Relaxed surfaces of GaMo3Te3 (P63/m)

Miller indices refer to the conventional cell with roughly a = 9.2 Å, c = 4.6 Å. A slab's termination, or an adsorbate's site, needn't be the most stable one. Unless it was free, the lattice is the bulk crystal's, which may come from another functional.

A (10-11) slab (6 Ga, 18 Mo and 18 Te atoms), relaxed in r2SCAN with the first 18 atoms held:
42
Lattice="9.3538 0 0 4.6769 9.3122 0 0 0 26.9835" pbc="T T F"
Mo 9.838 2.71 11.206
Te 11.513 7.227 11.286
Te 7.195 1.836 11.702
Mo 8.869 6.352 11.781
Te 6.155 5.66 12.174
Mo 10.845 4.835 12.642
Te 8.314 8.921 12.965
Mo 8.347 4.105 13.055
Ga 4.677 8.579 13.159
Ga 4.677 2.749 13.825
Mo 10.36 7.223 13.928
Te 10.394 2.407 14.019
Mo 7.863 6.493 14.342
Te 3.199 5.668 14.809
Mo 9.838 4.976 15.202
Te 6.836 0.18 15.281
Te 7.195 4.101 15.698
Mo 8.869 8.618 15.777
Te 11.502 4.836 7.232
Mo 8.922 4.015 7.893
Te 6.27 3.286 7.995
Mo 1.385 2.626 8.678
Te 8.337 6.625 8.983
Mo 8.437 1.948 9.065
Ga 4.542 5.534 9.077
Mo 10.395 4.978 9.921
Te 0.98 0.132 9.957
Ga 4 0.213 9.959
Mo 7.829 4.231 10.333
Te 3.202 3.406 10.86
Te 6.152 7.922 16.124
Mo 10.879 7.097 16.65
Ga 10.031 1.802 17.024
Te 3.697 1.884 17.027
Mo 8.313 6.35 17.063
Mo 5.594 0.068 17.919
Ga 4.812 5.794 17.906
Te 10.371 4.703 18.001
Mo 7.969 8.702 18.306
Te 12.438 8.042 18.989
Mo 9.786 7.313 19.09
Te 7.206 6.492 19.751

A (30-31) slab (10 Ga, 30 Mo and 30 Te atoms), relaxed in r2SCAN with the first 40 atoms held:
70
Lattice="9.3538 0 0 4.6769 15.9843 0 0 0 29.2748" pbc="T T F"
Ga 4.677 11.501 11.728
Mo 9.838 14.118 11.807
Mo 5.684 3.402 11.908
Te 6.836 6.044 11.946
Mo 6.168 0.692 11.988
Te 10.394 11.301 12.067
Mo 3.186 2.977 12.632
Te 3.637 8.352 12.552
Mo 3.67 0.266 12.711
Te 7.195 13.609 12.674
Mo 4.192 5.535 12.812
Ga 9.354 8.152 12.892
Te 7.876 2.497 13.449
Te 10.831 5.132 13.499
Mo 5.161 2.093 14.135
Ga 4.677 15.46 14.055
Mo 5.684 7.362 14.236
Mo 6.168 4.651 14.315
Te 6.836 10.004 14.273
Te 10.394 15.261 14.395
Te 3.637 12.311 14.88
Te 2.518 1.584 15.002
Mo 3.67 4.226 15.039
Mo 3.186 6.937 14.959
Mo 4.192 9.495 15.14
Ga 9.354 12.112 15.219
Te 7.876 6.457 15.776
Te 10.831 9.091 15.826
Ga 9.354 3.436 16.383
Mo 5.161 6.053 16.463
Mo 6.168 8.611 16.643
Mo 5.684 11.322 16.564
Te 6.836 13.964 16.601
Te 5.717 3.236 16.722
Te 8.314 0.287 17.208
Te 2.518 5.544 17.329
Mo 12.539 10.896 17.287
Mo 3.67 8.186 17.367
Ga 4.677 0.087 17.547
Mo 4.192 13.454 17.468
Te 11.503 13.934 7.311
Te 3.653 0.402 7.948
Mo 8.928 13.577 8.299
Ga 13.856 15.458 8.549
Te 6.265 12.968 8.77
Te 6.829 2.087 9.611
Mo 10.395 15.41 9.553
Mo 10.748 12.761 9.686
Te 3.639 4.369 10.256
Mo 7.831 14.959 10.286
Mo 8.457 12.359 10.358
Mo 4.184 1.564 10.467
Ga 9.134 3.753 11.022
Te 1.492 1.152 11.166
Te 12.562 14.53 11.175
Te 7.862 10.437 18.109
Te 10.823 13.042 18.1
Ga 9.573 7.835 18.253
Mo 5.17 10.024 18.808
Mo 5.574 15.213 18.917
Te 5.715 7.219 19.019
Mo 6.2 12.613 18.988
Mo 12.637 14.812 19.589
Te 11.878 9.501 19.664
Mo 3.636 12.163 19.721
Te 7.765 14.605 20.505
Ga 9.528 12.114 20.726
Mo 5.102 13.995 20.976
Te 5.7 11.186 21.327
Te 11.881 13.638 21.964

A (12-31) slab (8 Ga, 24 Mo and 24 Te atoms), relaxed in r2SCAN with the first 30 atoms held:
56
Lattice="10.4207 0 0 -0.1488 13.1096 0 0 0 28.5215" pbc="T T F"
Te 8.832 4.56 11.475
Te 7.514 8.263 11.951
Mo 8.027 11.097 12.078
Mo 9.943 13.074 12.181
Te 2.295 4.673 12.385
Mo 0.249 2.644 12.453
Te 5.882 2.175 12.713
Ga 5.568 5.578 12.775
Ga 2.382 10.488 13.199
Te 2.217 0.78 13.26
Mo 7.85 0.312 13.521
Te 5.654 11.392 13.589
Mo 8.427 2.991 13.793
Mo 10.343 4.968 13.896
Te 0.436 7.802 14.022
Te 9.538 11.505 14.499
Mo 10.201 1.229 14.626
Mo 1.696 3.206 14.729
Te 4.32 7.915 14.933
Mo 2.273 5.886 15
Te 7.906 5.417 15.261
Ga 7.592 8.819 15.322
Ga 4.555 0.62 15.747
Te 4.241 4.022 15.808
Te 7.828 1.524 16.136
Mo 9.874 3.553 16.069
Mo 0.031 6.233 16.341
Mo 1.947 8.21 16.443
Te 2.461 11.044 16.57
Te 1.291 1.637 17.047
Te 8.438 11.208 7.315
Mo 6.235 11.55 8.905
Te 6.815 1.296 8.973
Mo 7.869 9.931 9.658
Te 0.277 1.436 9.859
Mo 8.527 12.504 9.859
Te 3.715 11.808 10.03
Ga 3.563 1.577 10.546
Te 0.046 10.683 10.741
Mo 5.802 10.216 10.894
Ga 10.219 7.328 11.088
Mo 6.216 12.848 11.249
Mo 8.303 1.709 11.33
Mo 1.82 4.488 17.192
Mo 3.758 6.459 17.272
Ga 10.176 11.979 17.433
Mo 4.173 9.091 17.627
Te 9.928 8.624 17.78
Ga 6.56 4.62 17.975
Te 6.259 7.498 18.492
Te 9.846 4.762 18.662
Mo 1.447 6.803 18.662
Mo 2.105 9.376 18.864
Te 3.308 4.901 19.548
Mo 3.74 7.757 19.616
Te 1.536 8.099 21.207
